Relaxed crystal structures

CdMnS2 (P3m1), relaxed in r2SCAN:
{"group": "P3m1", "cell": {"a": 4.052, "c": 13.185}, "sites": [["Mn", "1b", "1/3", "2/3", 0], ["S", "1b", "1/3", "2/3", 0.1829], ["Mn", "1c", "2/3", "1/3", 0.2355], ["S", "1c", "2/3", "1/3", 0.4188], ["Cd", "1b", "1/3", "2/3", 0.4896], ["S", "1b", "1/3", "2/3", 0.6821], ["Cd", "1c", "2/3", "1/3", 0.7526], ["S", "1c", "2/3", "1/3", 0.9457]]}

MgMn2Se2S (P3m1), relaxed in r2SCAN:
{"group": "P3m1", "cell": {"a": 4.08, "c": 20.103}, "sites": [["Mn", "1a", 0, 0, 0], ["Se", "1a", 0, 0, 0.1259], ["Mn", "1b", "1/3", "2/3", 0.1698], ["Se", "1b", "1/3", "2/3", 0.2956], ["Mn", "1c", "2/3", "1/3", 0.3394], ["Se", "1c", "2/3", "1/3", 0.4651], ["Mn", "1a", 0, 0, 0.5097], ["S", "1a", 0, 0, 0.6299], ["Mg", "1b", "1/3", "2/3", 0.6673], ["S", "1b", "1/3", "2/3", 0.7893], ["Mg", "1c", "2/3", "1/3", 0.8272], ["Se", "1c", "2/3", "1/3", 0.9554]]}

HgMn2S3 (P3m1), relaxed in r2SCAN:
{"group": "P3m1", "cell": {"a": 4.018, "c": 19.691}, "sites": [["Mn", "1b", "1/3", "2/3", 0], ["S", "1b", "1/3", "2/3", 0.1223], ["Mn", "1c", "2/3", "1/3", 0.1595], ["S", "1c", "2/3", "1/3", 0.2818], ["Mn", "1b", "1/3", "2/3", 0.3192], ["S", "1b", "1/3", "2/3", 0.4415], ["Mn", "1c", "2/3", "1/3", 0.4784], ["S", "1c", "2/3", "1/3", 0.6004], ["Hg", "1b", "1/3", "2/3", 0.653], ["S", "1b", "1/3", "2/3", 0.7816], ["Hg", "1c", "2/3", "1/3", 0.8335], ["S", "1c", "2/3", "1/3", 0.9629]]}

CdMn3SeS3 (P3m1), relaxed in r2SCAN:
{"group": "P3m1", "cell": {"a": 4.038, "c": 26.293}, "sites": [["Mn", "1b", "1/3", "2/3", 0], ["S", "1b", "1/3", "2/3", 0.0918], ["Mn", "1c", "2/3", "1/3", 0.1188], ["S", "1c", "2/3", "1/3", 0.2105], ["Mn", "1b", "1/3", "2/3", 0.2375], ["S", "1b", "1/3", "2/3", 0.3293], ["Mn", "1c", "2/3", "1/3", 0.3563], ["S", "1c", "2/3", "1/3", 0.448], ["Mn", "1b", "1/3", "2/3", 0.4751], ["S", "1b", "1/3", "2/3", 0.5668], ["Mn", "1c", "2/3", "1/3", 0.5933], ["Se", "1c", "2/3", "1/3", 0.6898], ["Cd", "1b", "1/3", "2/3", 0.733], ["Se", "1b", "1/3", "2/3", 0.8331], ["Cd", "1c", "2/3", "1/3", 0.876], ["S", "1c", "2/3", "1/3", 0.9726]]}

Cd4Mn8Se3S9 (P-4m2), relaxed in r2SCAN:
{"group": "P-4m2", "cell": {"a": 4.054, "c": 34.162}, "sites": [["S", "1a", 0, 0, 0], ["Mn", "2g", 0, 0.5, 0.0386], ["S", "2f", 0.5, 0.5, 0.0772], ["Mn", "2g", 0.5, 0, 0.1159], ["S", "2e", 0, 0, 0.1545], ["Mn", "2g", 0, 0.5, 0.1931], ["S", "2f", 0.5, 0.5, 0.2318], ["Mn", "2g", 0.5, 0, 0.2703], ["S", "2e", 0, 0, 0.3089], ["Cd", "2g", 0, 0.5, 0.3537], ["Se", "2f", 0.5, 0.5, 0.4024], ["Cd", "2g", 0.5, 0, 0.4512], ["Se", "1d", 0, 0, 0.5]]}

MnAlAsSe (Pmm2), relaxed in r2SCAN:
{"group": "Pmm2", "cell": {"a": 4.043, "b": 20.485, "c": 5.751}, "sites": [["Mn", "1a", 0, 0, 0], ["Se", "1c", 0.5, 0, 0.2586], ["Mn", "2h", 0.5, 0.1034, 0.4982], ["Se", "2g", 0, 0.1019, 0.7565], ["Mn", "2g", 0, 0.2075, 0.9831], ["Se", "2h", 0.5, 0.2066, 0.2503], ["Al", "2h", 0.5, 0.3087, 0.4773], ["As", "2g", 0, 0.3049, 0.7162], ["Al", "2g", 0, 0.4025, 0.962], ["As", "2h", 0.5, 0.4024, 0.21], ["Al", "1d", 0.5, 0.5, 0.4633], ["As", "1b", 0, 0.5, 0.7116]]}

Mn4Al3As3TeSe3 (Pmn21), relaxed in r2SCAN+U:
{"group": "Pmn2_1", "cell": {"a": 4.106, "b": 29.603, "c": 5.806}, "sites": [["Mn", "2a", 0, 0.0438, 0.956], ["Te", "2a", 0, 0.9594, 0.7578], ["Mn", "2a", 0, 0.8801, -0.0011], ["Se", "2a", 0, 0.1203, 0.7542], ["Mn", "2a", 0, 0.1921, -0.002], ["Se", "2a", 0, 0.8089, 0.7542], ["Mn", "2a", 0, 0.7346, 0.98], ["Se", "2a", 0, 0.2641, 0.7477], ["Al", "2a", 0, 0.3348, 0.9726], ["As", "2a", 0, 0.6672, 0.7074], ["Al", "2a", 0, 0.6003, 0.9572], ["As", "2a", 0, 0.399, 0.7025], ["Al", "2a", 0, 0.4661, 0.9582], ["As", "2a", 0, 0.5331, 0.7041]]}

MnAlAsSe (R3m), relaxed in r2SCAN:
{"group": "R3m", "cell": {"a": 4.049, "c": 80.492}, "sites": [["Mn", "3a", 0, 0, 0], ["Se", "3a", 0, 0, 0.0307], ["Mn", "3a", 0, 0, 0.1283], ["As", "3a", 0, 0, 0.1598], ["Al", "3a", 0, 0, 0.2505], ["As", "3a", 0, 0, 0.2816], ["Mn", "3a", 0, 0, 0.3761], ["Se", "3a", 0, 0, 0.4068], ["Al", "3a", 0, 0, 0.5027], ["As", "3a", 0, 0, 0.5338], ["Al", "3a", 0, 0, 0.6242], ["Se", "3a", 0, 0, 0.6547], ["Mn", "3a", 0, 0, 0.7521], ["Se", "3a", 0, 0, 0.7828], ["Al", "3a", 0, 0, 0.8766], ["As", "3a", 0, 0, 0.9077]]}

CdMn5Al4As4Se6 (R3m), relaxed in r2SCAN:
{"group": "R3m", "cell": {"a": 4.077, "c": 101.615}, "sites": [["Mn", "3a", 0, 0, 0], ["Se", "3a", 0, 0, 0.0245], ["Cd", "3a", 0, 0, 0.1031], ["Se", "3a", 0, 0, 0.1286], ["Al", "3a", 0, 0, 0.2039], ["As", "3a", 0, 0, 0.2286], ["Al", "3a", 0, 0, 0.2999], ["Se", "3a", 0, 0, 0.3241], ["Mn", "3a", 0, 0, 0.4006], ["Se", "3a", 0, 0, 0.425], ["Mn", "3a", 0, 0, 0.5049], ["As", "3a", 0, 0, 0.5299], ["Al", "3a", 0, 0, 0.6013], ["As", "3a", 0, 0, 0.626], ["Mn", "3a", 0, 0, 0.7003], ["Se", "3a", 0, 0, 0.7248], ["Mn", "3a", 0, 0, 0.8044], ["Se", "3a", 0, 0, 0.8289], ["Al", "3a", 0, 0, 0.9026], ["As", "3a", 0, 0, 0.9273]]}

CdMn5Al4As4Se6 (Pm), relaxed in r2SCAN:
{"group": "Pm", "cell": {"a": 20.634, "b": 4.067, "c": 5.803, "beta": 90.09}, "sites": [["Mn", "1a", 0, 0, 0], ["Se", "1b", -0.0016, 0.5, 0.2549], ["Mn", "1b", 0.0995, 0.5, 0.5015], ["Se", "1a", 0.101, 0, 0.7557], ["Mn", "1a", 0.2026, 0, 1.0008], ["Se", "1b", 0.1994, 0.5, 0.2526], ["Cd", "1b", 0.3132, 0.5, 0.4706], ["Se", "1a", 0.3074, 0, 0.7681], ["Al", "1a", 0.4112, 0, 0.9693], ["As", "1b", 0.4131, 0.5, 0.204], ["Al", "1b", 0.5074, 0.5, 0.4596], ["As", "1a", 0.5045, 0, 0.7051], ["Al", "1a", 0.6016, 0, 0.9588], ["As", "1b", 0.6034, 0.5, 0.2053], ["Al", "1b", 0.6956, 0.5, 0.4744], ["As", "1a", 0.6982, 0, 0.7119], ["Mn", "1a", 0.7945, 0, 0.9824], ["Se", "1b", 0.7961, 0.5, 0.2471], ["Mn", "1b", 0.8976, 0.5, 0.5], ["Se", "1a", 0.899, 0, 0.7546]]}
